Relaxed structures: P41212 MgAs4(101) on I4/mmm Sr3Ti2O7(001)

1 cell of MgAs4(101) on 6 of Sr3Ti2O7(001), with [010] along [1-10]; the film is strained by +2.0% and −1.3% in the plane and −0.4% along its normal. The learned potential PET-MAD placed the film on the substrate, for up to three pairs of terminations. DFT then relaxed up to 6 Å on each side of the interface, with the rest of the substrate held and the rest of the film rigid, and the same atoms of each slab alone.

The strained slab of P41212 MgAs4(101) alone (80 As and 20 Mg atoms), relaxed in r2SCAN+rVV10:
100
Lattice="3.896 3.896 0 -11.6881 11.6881 0 0 0 38.4" pbc="T T F"
As -5.226 7.663 6.546
As -1.95 9.226 7.114
Mg -7.228 9.037 7.403
As -2.596 4.432 7.452
As -7.515 11.58 7.528
As -9.886 11.263 8.131
Mg 1.477 5.806 8.179
As -4.025 8.743 8.431
As 1.619 1.875 8.898
As -4.366 4.956 9.017
As -0.856 4.957 9.045
As -4.406 11.14 8.999
As -0.551 1.351 9.808
As -6.651 11.614 9.797
As -1.369 6.959 10.307
As -10.026 10.057 10.303
Mg -4.065 7.214 10.698
As -1.176 3.371 10.942
As -6.841 7.616 10.922
Mg -8.676 14.563 11.068
Mg -7.836 10.018 11.9
As 0.798 4.073 12.129
As -3.62 9.608 12.287
Mg 0.29 6.681 12.472
As -3.965 5.473 12.718
As -8.641 12.47 12.712
As -10.989 12.238 13.322
As -5.62 10.075 13.584
As -5.299 12.428 14.034
As -5.867 6.038 14.103
As -2.098 6.175 14.12
As 0.389 2.84 14.178
As -1.971 2.531 14.626
As -7.595 12.738 14.886
As -2.684 8.072 15.501
As -7.351 15.081 15.494
Mg -5.361 8.437 15.739
As -2.431 4.524 15.928
As -8.011 8.866 16.132
Mg 1.89 4.256 16.284
Mg -8.991 11.239 17.017
As -0.477 5.239 17.174
As -4.836 10.825 17.381
Mg -0.927 7.897 17.565
As 1.831 1.998 17.805
As -5.181 6.69 17.812
As -0.517 1.766 18.415
As -6.836 11.292 18.677
As -6.515 13.645 19.128
As -7.083 7.254 19.196
As -3.315 7.391 19.213
As -0.827 4.056 19.271
As -3.187 3.747 19.719
As -8.812 13.954 19.98
As 3.12 4.609 20.587
As -3.9 9.288 20.594
Mg -6.577 9.653 20.833
As -3.647 5.741 21.021
As -9.228 10.082 21.226
Mg 0.673 5.472 21.377
Mg -10.207 12.455 22.11
As -1.693 6.455 22.267
As -6.052 12.041 22.474
Mg -2.143 9.113 22.659
As 0.614 3.214 22.898
As -6.397 7.906 22.905
As -1.734 2.982 23.508
As -8.053 12.508 23.77
As -7.732 14.861 24.221
As -8.299 8.47 24.29
As -4.531 8.607 24.306
As -2.044 5.273 24.365
As -4.404 4.963 24.812
As 1.66 3.482 25.073
As 1.904 5.825 25.68
As -5.116 10.505 25.687
Mg -7.793 10.869 25.926
As -4.863 6.957 26.115
As -10.444 11.299 26.319
Mg -0.56 6.633 26.489
Mg 0.104 1.902 27.293
As -2.961 7.611 27.486
As -7.222 13.229 27.48
Mg -3.374 10.389 27.697
As -0.542 4.397 28.04
As -7.52 9.189 28.059
As -2.889 3.941 28.564
As -9.256 13.881 28.609
As -9.521 9.685 29.337
As 2.952 4.372 29.427
As -3.352 6.149 29.422
As -5.628 10.056 29.368
As -5.741 6.548 29.959
As 0.673 4.556 30.208
Mg -8.651 12.012 30.209
As -2.944 3.018 30.818
As -6.145 11.843 30.94
Mg -1.581 7.279 30.998
As -5.288 8.605 31.301
As -2.952 9.24 31.874
